Relaxed point defects in Y2RuO6 (P21/c)

Each is one defect in a periodic cell, named by the atoms that it adds and removes. Nearby atoms may have rearranged, and its site needn't be the most stable one. Unless it was free, the lattice is the bulk crystal's, which may come from another functional.

One O vacancy (O47Ru8Y16, net moment 0.7 μB), relaxed in r2SCAN:
71
Lattice="-10.6725 0 0.0436 6.2344 5.8324 7.3703 -6.2344 5.8324 -7.3703" pbc="T T T"
O -7.087 6.572 -6.13
Y -9.012 5.304 -5.671
O -12.054 6.176 -5.548
Y -14.068 5.289 -5.41
O -9.291 7.195 -4.351
O -4.012 7.143 -4.265
O -10.111 3.956 -4.118
O -4.765 3.862 -4.022
Ru -3.117 2.929 -3.59
Ru -8.459 2.98 -3.646
O -12.191 7.781 -3.278
O -6.824 7.808 -3.302
O -12.989 4.645 -3.118
O -7.638 4.561 -2.997
Y -11.098 3.756 -2.056
O -9.092 8.436 -1.953
Y -11.19 9.278 -2.004
O -9.159 2.584 -1.926
O -3.73 2.628 -1.854
O -3.741 8.471 -1.947
Y -5.842 9.329 -1.895
Y -5.8 3.518 -1.822
O -10.036 5.644 -1.728
O -4.794 5.565 -1.738
Y -2.712 6.44 -1.742
Y -7.978 6.452 -1.711
O -0.86 7.512 -0.596
O -6.223 1.68 -0.485
O -1.635 4.92 -0.457
O -6.183 7.518 -0.523
O -1.598 10.699 -0.473
O -7.006 4.937 -0.336
O -7.03 10.741 -0.312
Ru -5.369 0.028 0.005
Ru -5.351 5.888 0.03
Ru -0.014 5.911 0.005
Ru -10.555 11.407 0.128
O -3.683 0.963 0.299
O -3.686 6.836 0.404
O -9.053 0.884 0.512
O -9.044 6.85 0.526
O -4.481 10.051 0.524
O -9.85 4.255 0.585
O -4.516 4.254 0.556
O -9.734 9.985 0.772
Y -7.981 5.313 1.82
Y -2.705 5.334 1.79
O -5.902 6.219 1.802
O -0.646 6.199 1.764
Y -4.922 2.414 1.855
Y 0.507 2.469 1.908
O -7.012 3.253 1.943
Y -4.877 8.25 1.879
O -1.575 3.371 1.963
O -6.946 9.045 2.046
O -1.532 9.222 2.015
Y 0.465 8.106 2.091
O -3.044 7.229 3.068
O 2.328 7.074 3.249
O -3.907 3.906 3.269
O 1.45 3.925 3.283
Ru -2.241 2.941 3.664
Ru 3.07 2.914 3.659
O -6.729 4.545 4.235
O -0.596 7.822 4.18
O -1.46 4.574 4.33
O -5.905 7.839 4.359
Y 3.368 6.296 5.451
O 1.328 5.535 5.556
O -3.952 5.661 5.738
Y -1.728 6.441 5.652

One interstitial H atom (HO24Ru4Y8, net moment 0.8 μB), relaxed in r2SCAN with the lattice free:
37
Lattice="0.0543 5.842 -0.0129 4.4162 0.0604 -7.4319 -10.6714 -0.103 0.0143" pbc="T T T"
Ru -0.881 5.84 -7.396
O -4.63 0.97 -7.001
O 0.725 0.959 -7.025
O -5.23 4.067 -6.859
O -0.02 4.234 -6.85
O -6.734 0.164 -5.71
Y 1.807 5.299 -5.687
O -1.515 0.365 -5.644
Y -3.515 5.294 -5.565
Y -0.448 2.391 -5.519
O -2.523 3.244 -5.489
O 2.892 3.305 -5.457
Y -5.711 2.287 -5.354
O 1.445 1.345 -4.346
O -3.945 1.243 -4.203
O 0.601 3.928 -4.155
O -4.757 3.853 -4.085
Ru -8.429 2.857 -3.701
Ru -3.089 2.924 -3.711
O -6.778 1.888 -3.268
O -1.432 1.976 -3.322
O -2.251 4.593 -3.192
O -7.607 4.439 -3.078
O -9.095 2.478 -1.964
Y -0.503 3.552 -2.042
Y -2.824 0.536 -1.868
O -3.653 2.613 -1.912
Y -5.734 3.402 -1.877
O -4.783 5.459 -1.759
Y -7.905 0.517 -1.748
O 0.767 5.433 -1.667
O -0.881 1.669 -0.632
O -6.176 1.58 -0.54
O -1.575 4.951 -0.481
O -6.959 4.822 -0.359
Ru -0.053 0.179 -0.089
H -9.075 3.686 -0.147

One Ru vacancy (O48Ru7Y16, net moment 4 μB), relaxed in r2SCAN:
71
Lattice="-10.6725 0 0.0436 6.2344 5.8324 7.3703 -6.2344 5.8324 -7.3703" pbc="T T T"
Y -8.822 5.233 -5.909
O -12.105 6.183 -5.58
Y -14.165 5.355 -5.467
O -9.179 7.166 -4.434
O -4.79 3.85 -4.118
O -10.065 3.909 -4.126
O -3.977 7.123 -4.145
Ru -8.453 2.916 -3.663
Ru -3.117 2.916 -3.685
O -6.8 7.75 -3.282
O -12.15 7.766 -3.241
O -12.986 4.573 -3.119
O -7.613 4.474 -2.992
O -9.18 2.515 -1.951
Y -11.138 3.592 -1.979
O -9.171 8.263 -2.006
O -3.706 2.611 -1.943
Y -5.801 3.443 -1.864
O -3.659 8.488 -1.904
Y -5.807 9.302 -1.92
Y -2.709 6.396 -1.776
Y -11.291 9.282 -1.8
O -10.061 5.532 -1.714
O -4.768 5.476 -1.734
Y -7.975 6.377 -1.746
O -9.647 10.495 -0.682
O -6.161 7.446 -0.559
O -0.856 7.428 -0.551
O -1.802 10.647 -0.578
O -6.211 1.597 -0.542
O -1.097 1.682 -0.484
O -1.644 4.872 -0.445
O -6.99 4.869 -0.348
O -6.947 10.664 -0.292
Ru -5.336 0 0.022
Ru -5.336 5.832 0.022
Ru 0 5.832 0
O -3.726 1.001 0.335
O -3.683 6.795 0.392
O -9.028 6.793 0.488
O -9.575 9.982 0.528
O -8.871 1.018 0.622
O -9.817 4.237 0.595
O -4.511 4.219 0.603
O -4.462 10.068 0.586
O -1.026 1.17 0.726
Y 0.618 2.383 1.844
Y -7.963 5.269 1.819
Y -2.698 5.288 1.79
O -0.611 6.132 1.757
O -5.905 6.189 1.777
O -7.014 3.177 1.947
Y -4.871 8.222 1.908
Y -4.866 2.362 1.963
O -1.501 3.402 2.05
Y 0.465 8.073 2.023
O -6.966 9.054 1.986
O -1.492 9.15 1.995
O -3.059 7.191 3.035
O 2.314 7.092 3.162
O -3.873 3.914 3.326
O 1.478 3.899 3.284
Ru -2.219 2.916 3.707
Ru 3.117 2.916 3.685
O -6.695 4.542 4.188
O -5.882 7.815 4.162
O -0.607 7.756 4.17
O -1.493 4.499 4.478
Y 3.493 6.31 5.511
O 1.432 5.482 5.624
Y -1.851 6.432 5.953
